Relaxed structures from a DFT study of interstitial Fe at the perfect screw dislocation in Si (Fd-3m)

They can include metastable forms and reference structures, such as a clean host or a free molecule. Learned potentials proposed many of the starting structures, and made any amorphous part.

The defect in the dipole's cell (FeSi576, net moment 2 μB), relaxed in r2SCAN:
577
Lattice="20.3435 -18.8596 1.9249 19.8426 18.8596 -1.9245 0 0 15.3992" pbc="T T T"
Si 28.889 9.82 -0.948
Si 13.283 8.965 -0.7
Si 26.654 9.08 -0.727
Si 13.279 6.609 -0.631
Si 15.503 9.77 -0.559
Si 24.41 13.01 -0.572
Si 17.765 5.873 -0.461
Si 24.437 5.927 -0.525
Si 19.973 9.039 -0.493
Si 22.195 9.845 -0.532
Si 15.503 12.129 -0.532
Si 22.187 12.203 -0.483
Si 19.983 6.682 -0.448
Si 17.72 12.933 -0.449
Si 17.795 3.519 -0.318
Si 17.699 15.288 -0.318
Si 19.909 16.104 -0.293
Si 15.741 0.364 -0.026
Si 39.057 0.387 0.005
Si 19.841 18.456 -0.043
Si 13.574 -0.452 0.051
Si 5.588 0.44 0.081
Si 28.77 0.548 0.295
Si 24.644 -3.508 0.394
Si 13.506 -2.811 0.361
Si 5.482 2.784 0.359
Si 34.525 3.476 0.398
Si 26.864 -2.702 0.536
Si 32.307 2.656 0.529
Si 11.32 -3.7 0.646
Si 7.715 3.506 0.608
Si 11.307 -6.018 0.722
Si 7.708 5.881 0.702
Si 29.145 -6.679 0.834
Si 30.012 6.683 0.863
Si 30.021 9.04 0.931
Si 9.054 -6.682 1.048
Si 9.923 6.648 1.048
Si 9.924 9.011 0.967
Si 31.369 -5.931 1.168
Si 31.371 -3.568 1.246
Si 27.762 6.009 1.178
Si 12.162 9.749 1.185
Si 25.545 9.853 1.246
Si 12.204 2.678 1.35
Si 27.752 3.689 1.254
Si 14.408 5.845 1.343
Si 25.543 12.217 1.304
Si 6.76 -2.663 1.38
Si 16.633 6.642 1.437
Si 23.325 6.707 1.412
Si 16.626 8.998 1.383
Si 23.318 9.065 1.376
Si 18.846 9.805 1.431
Si 14.382 12.902 1.384
Si 4.541 -3.486 1.501
Si 33.59 -2.809 1.516
Si 25.569 2.795 1.538
Si 14.425 3.487 1.492
Si 21.106 5.903 1.486
Si 18.836 12.161 1.472
Si 21.054 12.968 1.465
Si 10.285 -0.548 1.604
Si 18.92 2.735 1.643
Si 21.131 3.546 1.623
Si 21.025 15.322 1.605
Si 33.511 -0.463 1.822
Si 23.341 -0.381 1.926
Si 2.189 0.415 1.909
Si 12.405 0.354 1.884
Si 18.999 0.385 1.914
Si 25.505 0.436 1.857
Si 35.721 0.359 1.913
Si 16.79 -0.43 1.96
Si 6.669 -0.339 2.029
Si 19.155 -16.121 2.182
Si 21.366 -15.306 2.203
Si 21.281 -3.54 2.209
Si 16.836 -2.783 2.188
Si 21.346 -12.951 2.334
Si 19.09 -6.699 2.339
Si 21.308 -5.894 2.349
Si 14.623 -3.586 2.292
Si 23.492 -2.724 2.256
Si 35.658 2.703 2.27
Si 4.356 3.573 2.286
Si 16.882 -12.218 2.377
Si 23.564 -12.15 2.408
Si 16.876 -9.859 2.426
Si 23.564 -9.792 2.44
Si 19.097 -9.056 2.382
Si 14.634 -5.941 2.422
Si 14.659 -13.02 2.471
Si 25.789 -6.633 2.51
Si 10.154 -2.771 2.513
Si 12.414 -9.084 2.629
Si 25.784 -8.987 2.575
Si 12.418 -6.737 2.634
Si 28.039 -3.503 2.572
Si 31.158 3.485 2.572
Si 28.025 -5.87 2.695
Si 8.81 2.867 2.655
Si 31.154 5.851 2.706
Si 28.797 0.57 2.784
Si 8.705 0.561 2.932
Si 28.892 9.836 2.909
Si 7.933 -5.864 3.039
Si 11.057 5.847 3.042
Si 32.513 -6.763 3.098
Si 28.913 2.87 3.09
Si 26.663 9.077 3.149
Si 7.945 -3.495 3.156
Si 30.26 -2.804 3.165
Si 11.059 3.481 3.182
Si 13.282 6.631 3.229
Si 26.664 6.719 3.165
Si 13.276 8.993 3.163
Si 24.443 5.931 3.335
Si 15.505 9.771 3.293
Si 22.191 9.838 3.315
Si 15.5 12.124 3.32
Si 24.407 13 3.268
Si 34.716 -3.602 3.433
Si 17.757 5.868 3.387
Si 19.977 6.676 3.399
Si 19.97 9.032 3.355
Si 22.186 12.195 3.364
Si 17.715 12.938 3.406
Si 36.924 -2.789 3.548
Si 3.391 -2.718 3.484
Si 15.566 2.698 3.475
Si 17.782 3.511 3.527
Si 24.465 3.576 3.466
Si 17.69 15.295 3.539
Si 22.255 2.766 3.57
Si 19.901 16.107 3.564
Si 26.781 -0.334 3.728
Si 3.232 -0.378 3.825
Si 36.872 -0.436 3.794
Si 15.61 0.356 3.832
Si 39.076 0.383 3.842
Si 19.817 18.456 3.841
Si 13.383 -0.458 3.932
Si 20.122 -0.4 3.869
Si 5.399 0.436 3.902
Si 22.318 0.417 3.85
Si 32.51 0.351 3.856
Si 30.395 -0.584 4.014
Si 22.489 -16.095 4.103
Si 18.031 -15.344 4.142
Si 17.958 -3.567 4.128
Si 20.17 -2.753 4.107
Si 24.643 -3.487 4.239
Si 13.492 -2.802 4.21
Si 5.468 2.794 4.211
Si 18.007 -12.987 4.28
Si 24.684 -12.933 4.336
Si 20.227 -12.179 4.269
Si 20.221 -9.822 4.309
Si 15.758 -6.724 4.334
Si 22.44 -6.658 4.298
Si 17.977 -5.922 4.258
Si 34.52 3.487 4.256
Si 13.54 -12.238 4.442
Si 15.759 -9.081 4.368
Si 22.444 -9.017 4.35
Si 24.663 -5.85 4.391
Si 26.863 -2.665 4.353
Si 32.303 2.676 4.402
Si 26.908 -12.153 4.505
Si 13.54 -9.885 4.506
Si 26.908 -9.798 4.517
Si 11.259 -3.523 4.46
Si 7.654 3.684 4.495
Si 11.266 -5.897 4.558
Si 7.667 6.002 4.568
Si 29.144 -6.69 4.686
Si 30.023 6.656 4.697
Si 29.137 -9.048 4.761
Si 9.927 9.023 4.818
Si 30.021 9.02 4.77
Si 9.05 -6.662 4.907
Si 9.92 6.665 4.893
Si 31.398 -6.032 5.001
Si 27.809 5.886 5.04
Si 31.409 -3.715 5.055
Si 27.828 3.512 5.138
Si 12.154 9.777 5.063
Si 25.531 9.873 5.093
Si 6.77 -2.695 5.201
Si 12.213 2.648 5.227
Si 14.409 5.83 5.193
Si 16.627 8.996 5.235
Si 23.313 9.066 5.227
Si 25.53 12.227 5.157
Si 14.383 12.893 5.239
Si 4.548 -3.503 5.34
Si 14.434 3.468 5.346
Si 21.099 5.906 5.334
Si 16.632 6.638 5.289
Si 23.317 6.709 5.261
Si 18.848 9.803 5.28
Si 18.842 12.16 5.319
Si 21.062 12.97 5.313
Si 33.593 -2.834 5.361
Si 25.598 2.786 5.392
Si 21.037 15.327 5.45
Si 8.687 0.531 5.453
Si 18.911 2.736 5.486
Si 21.123 3.551 5.467
Si 33.647 -0.483 5.706
Si 6.567 -0.372 5.734
Si 18.977 0.384 5.735
Si 25.753 0.448 5.706
Si 16.785 -0.434 5.76
Si 23.51 -0.367 5.782
Si 2.184 0.413 5.812
Si 35.807 0.355 5.776
Si 12.302 0.324 5.878
Si 19.159 -16.126 6.031
Si 16.828 -2.784 6.027
Si 21.371 -15.316 6.051
Si 14.617 -3.593 6.136
Si 21.301 -3.526 6.064
Si 23.521 -2.712 6.116
Si 35.662 2.697 6.117
Si 4.352 3.572 6.142
Si 21.35 -12.959 6.183
Si 16.883 -12.211 6.229
Si 19.101 -9.049 6.235
Si 19.098 -6.691 6.193
Si 21.319 -5.883 6.201
Si 14.661 -13.014 6.33
Si 23.57 -12.156 6.258
Si 16.879 -9.853 6.279
Si 23.564 -9.8 6.289
Si 14.633 -5.947 6.262
Si 12.408 -9.085 6.449
Si 25.791 -9.018 6.419
Si 12.409 -6.728 6.434
Si 25.786 -6.655 6.354
Si 28.006 -3.502 6.393
Si 8.819 2.754 6.361
Si 31.14 3.496 6.444
Si 28.008 -5.869 6.537
Si 10.163 -2.881 6.506
Si 30.331 -0.583 6.485
Si 31.143 5.862 6.565
Si 28.89 9.818 6.748
Si 10.266 -0.576 6.782
Si 7.916 -5.859 6.898
Si 30.253 -2.874 6.879
Si 11.041 5.844 6.884
Si 32.496 -6.727 6.995
Si 7.915 -3.494 7.035
Si 11.028 3.477 7.004
Si 26.656 6.724 6.964
Si 13.282 8.966 7.004
Si 26.657 9.074 6.971
Si 28.953 2.75 7.072
Si 13.278 6.61 7.071
Si 15.503 9.767 7.144
Si 24.411 13.01 7.128
Si 17.764 5.874 7.239
Si 24.441 5.926 7.174
Si 19.974 9.038 7.207
Si 22.195 9.844 7.167
Si 15.503 12.124 7.173
Si 22.188 12.203 7.216
Si 34.713 -3.62 7.278
Si 3.411 -2.72 7.326
Si 15.583 2.704 7.333
Si 24.457 3.57 7.305
Si 19.983 6.682 7.252
Si 17.72 12.93 7.252
Si 36.911 -2.787 7.409
Si 22.245 2.766 7.407
Si 17.794 3.521 7.381
Si 17.697 15.286 7.381
Si 19.908 16.103 7.407
Si 32.288 0.326 7.529
Si 22.306 0.413 7.642
Si 13.572 -0.452 7.749
Si 3.365 -0.377 7.682
Si 20.095 -0.403 7.688
Si 36.833 -0.438 7.699
Si 15.738 0.363 7.672
Si 39.032 0.381 7.72
Si 19.838 18.455 7.657
Si 26.789 -0.333 7.767
Si 5.591 0.441 7.782
Si 20.161 -2.753 7.95
Si 22.482 -16.093 7.966
Si 18.031 -15.342 7.991
Si 17.948 -3.563 7.973
Si 28.974 0.535 7.992
Si 18.009 -12.987 8.128
Si 20.228 -12.18 8.115
Si 22.444 -6.658 8.148
Si 17.969 -5.919 8.107
Si 24.664 -3.492 8.094
Si 13.505 -2.811 8.06
Si 5.483 2.785 8.059
Si 34.507 3.466 8.1
Si 24.686 -12.932 8.195
Si 20.224 -9.823 8.157
Si 15.754 -9.078 8.218
Si 22.446 -9.017 8.198
Si 15.749 -6.721 8.185
Si 24.669 -5.854 8.239
Si 26.889 -2.679 8.237
Si 32.283 2.641 8.24
Si 13.528 -12.221 8.293
Si 11.319 -3.7 8.345
Si 7.715 3.508 8.307
Si 26.902 -12.131 8.404
Si 13.527 -9.859 8.353
Si 26.906 -9.781 8.394
Si 11.307 -6.019 8.421
Si 7.708 5.883 8.402
Si 29.138 -6.673 8.53
Si 29.141 -9.037 8.612
Si 30.014 6.676 8.553
Si 30.02 9.034 8.626
Si 9.054 -6.683 8.746
Si 9.924 6.652 8.747
Si 9.923 9.016 8.665
Si 31.346 -5.89 8.868
Si 31.34 -3.504 8.937
Si 27.759 3.67 8.935
Si 27.767 5.995 8.873
Si 12.158 9.765 8.882
Si 25.546 9.851 8.942
Si 12.204 2.677 9.049
Si 14.41 5.843 9.042
Si 25.544 12.215 9.003
Si 6.761 -2.663 9.08
Si 16.633 6.643 9.138
Si 23.325 6.707 9.108
Si 16.626 8.999 9.086
Si 23.319 9.065 9.075
Si 18.846 9.804 9.131
Si 14.377 12.906 9.083
Si 4.543 -3.487 9.201
Si 33.585 -2.842 9.196
Si 25.572 2.793 9.237
Si 14.426 3.485 9.191
Si 21.106 5.903 9.184
Si 18.838 12.16 9.172
Si 21.055 12.967 9.164
Si 10.285 -0.548 9.304
Si 18.919 2.734 9.339
Si 21.13 3.546 9.317
Si 21.026 15.321 9.303
Si 33.374 -0.521 9.499
Si 23.361 -0.382 9.621
Si 2.188 0.416 9.608
Si 12.405 0.354 9.584
Si 18.995 0.384 9.605
Si 25.533 0.435 9.558
Si 35.613 0.364 9.614
Si 16.787 -0.431 9.655
Si 6.673 -0.339 9.728
Fe 30.905 -0.021 9.679
Si 19.145 -16.125 9.887
Si 21.359 -15.309 9.905
Si 21.285 -3.54 9.908
Si 16.835 -2.784 9.886
Si 21.343 -12.953 10.034
Si 19.09 -6.701 10.038
Si 21.309 -5.894 10.048
Si 14.622 -3.588 9.99
Si 23.497 -2.726 9.953
Si 35.629 2.708 9.981
Si 4.357 3.574 9.985
Si 16.875 -12.224 10.076
Si 23.562 -12.149 10.108
Si 16.873 -9.864 10.126
Si 23.565 -9.79 10.139
Si 19.095 -9.058 10.082
Si 14.633 -5.942 10.121
Si 14.648 -13.027 10.17
Si 25.793 -6.626 10.211
Si 10.154 -2.772 10.213
Si 12.413 -9.087 10.326
Si 25.785 -8.982 10.275
Si 12.417 -6.739 10.332
Si 28.044 -3.491 10.269
Si 31.132 3.488 10.287
Si 28.03 -5.861 10.397
Si 8.812 2.867 10.354
Si 31.144 5.855 10.407
Si 8.708 0.562 10.632
Si 28.892 9.832 10.605
Si 7.934 -5.865 10.738
Si 28.789 0.561 10.676
Si 11.058 5.848 10.74
Si 32.501 -6.741 10.79
Si 28.882 2.878 10.803
Si 26.663 9.074 10.846
Si 7.945 -3.496 10.856
Si 30.236 -2.709 10.886
Si 11.061 3.482 10.882
Si 13.283 6.633 10.925
Si 26.662 6.716 10.857
Si 13.277 8.995 10.855
Si 24.44 5.932 11.032
Si 15.504 9.778 10.994
Si 22.192 9.838 11.014
Si 15.497 12.134 11.021
Si 24.408 12.999 10.966
Si 34.713 -3.599 11.129
Si 17.758 5.867 11.086
Si 19.978 6.675 11.097
Si 19.971 9.032 11.054
Si 22.186 12.195 11.063
Si 17.715 12.94 11.102
Si 36.919 -2.786 11.243
Si 3.392 -2.718 11.182
Si 15.566 2.697 11.174
Si 17.783 3.511 11.226
Si 24.457 3.578 11.159
Si 17.691 15.298 11.232
Si 22.248 2.767 11.264
Si 19.902 16.107 11.26
Si 3.237 -0.378 11.521
Si 26.753 -0.373 11.453
Si 36.837 -0.431 11.471
Si 15.61 0.355 11.529
Si 22.302 0.416 11.53
Si 39.054 0.383 11.527
Si 19.818 18.458 11.522
Si 13.383 -0.459 11.631
Si 20.11 -0.403 11.558
Si 5.403 0.436 11.599
Si 32.426 0.431 11.583
Si 22.489 -16.094 11.802
Si 18.013 -15.352 11.845
Si 17.955 -3.569 11.826
Si 20.167 -2.754 11.803
Si 24.635 -3.497 11.941
Si 13.492 -2.803 11.909
Si 5.47 2.795 11.909
Si 17.998 -12.993 11.98
Si 24.685 -12.932 12.035
Si 20.22 -12.184 11.968
Si 20.217 -9.826 12.009
Si 22.44 -9.021 12.049
Si 15.756 -6.725 12.033
Si 22.436 -6.663 11.998
Si 17.975 -5.924 11.957
Si 30.324 -0.557 12.012
Si 34.51 3.509 11.97
Si 13.533 -12.239 12.142
Si 15.756 -9.082 12.067
Si 24.658 -5.857 12.093
Si 26.859 -2.694 12.064
Si 32.281 2.738 12.14
Si 26.909 -12.15 12.204
Si 13.536 -9.886 12.205
Si 26.91 -9.794 12.216
Si 11.259 -3.524 12.159
Si 7.656 3.685 12.193
Si 11.266 -5.899 12.257
Si 7.668 6.003 12.267
Si 29.147 -6.683 12.385
Si 30.015 6.659 12.401
Si 29.14 -9.042 12.46
Si 9.929 9.024 12.516
Si 30.017 9.021 12.471
Si 9.05 -6.665 12.605
Si 9.921 6.666 12.592
Si 31.395 -6.001 12.697
Si 31.412 -3.674 12.75
Si 27.797 5.898 12.743
Si 27.792 3.528 12.843
Si 12.159 9.776 12.753
Si 25.531 9.873 12.79
Si 6.771 -2.695 12.9
Si 12.215 2.648 12.927
Si 14.409 5.831 12.89
Si 16.627 8.997 12.933
Si 23.313 9.067 12.926
Si 25.53 12.227 12.856
Si 14.381 12.917 12.939
Si 4.549 -3.503 13.038
Si 14.435 3.468 13.045
Si 21.098 5.906 13.033
Si 16.633 6.638 12.988
Si 23.316 6.71 12.96
Si 18.849 9.804 12.978
Si 18.841 12.163 13.017
Si 21.061 12.971 13.011
Si 33.597 -2.807 13.054
Si 25.572 2.783 13.09
Si 21.036 15.329 13.148
Si 8.689 0.531 13.153
Si 18.91 2.735 13.185
Si 21.121 3.551 13.165
Si 6.568 -0.372 13.433
Si 33.64 -0.449 13.365
Si 18.975 0.384 13.431
Si 25.678 0.437 13.383
Si 16.783 -0.434 13.458
Si 23.457 -0.375 13.467
Si 2.185 0.414 13.502
Si 35.809 0.364 13.463
Si 12.304 0.324 13.578
Si 19.155 -16.127 13.727
Si 21.369 -15.317 13.748
Si 16.828 -2.785 13.726
Si 14.617 -3.593 13.835
Si 21.29 -3.531 13.763
Si 23.506 -2.718 13.813
Si 35.669 2.705 13.813
Si 4.353 3.572 13.84
Si 21.349 -12.961 13.881
Si 16.883 -12.205 13.93
Si 19.1 -9.049 13.934
Si 19.094 -6.693 13.892
Si 21.313 -5.887 13.9
Si 14.661 -12.999 14.033
Si 23.569 -12.157 13.957
Si 16.879 -9.85 13.978
Si 23.563 -9.801 13.988
Si 14.632 -5.947 13.962
Si 12.406 -9.086 14.149
Si 25.791 -9.019 14.119
Si 12.408 -6.729 14.134
Si 25.785 -6.657 14.055
Si 28.01 -3.51 14.106
Si 8.82 2.754 14.061
Si 28.012 -5.876 14.242
Si 10.164 -2.881 14.206
Si 31.114 3.51 14.169
Si 31.131 5.873 14.275
Si 10.268 -0.576 14.482
Si 30.398 -0.595 14.48
Si 7.917 -5.86 14.597
Si 30.263 -2.91 14.621
Si 11.041 5.845 14.583
Si 32.504 -6.728 14.68
Si 7.915 -3.495 14.735
Si 11.029 3.477 14.703
Si 26.649 6.733 14.668
Si 28.908 2.768 14.778
Si 34.71 -3.586 14.984
Si 3.411 -2.72 15.024
Si 15.583 2.705 15.033
Si 24.448 3.572 15.008
Si 36.92 -2.782 15.104
Si 22.238 2.766 15.108
Si 32.429 0.33 15.291
Si 22.287 0.413 15.343
Si 3.361 -0.377 15.378
Si 20.083 -0.403 15.389
Si 26.661 -0.376 15.418
Si 36.869 -0.433 15.373
Si 22.484 -16.093 15.661
Si 18.036 -15.339 15.687
Si 17.945 -3.564 15.673
Si 20.157 -2.754 15.651
Si 18.011 -12.984 15.826
Si 20.229 -12.18 15.814
Si 22.437 -6.665 15.848
Si 17.967 -5.92 15.806
Si 24.686 -12.932 15.894
Si 20.222 -9.824 15.856
Si 15.752 -9.078 15.918
Si 22.443 -9.021 15.897
Si 15.747 -6.722 15.885
Si 24.66 -5.866 15.939
Si 13.524 -12.22 15.998
Si 26.902 -12.133 16.103
Si 13.524 -9.858 16.055
Si 26.906 -9.783 16.094
Si 29.143 -9.041 16.313
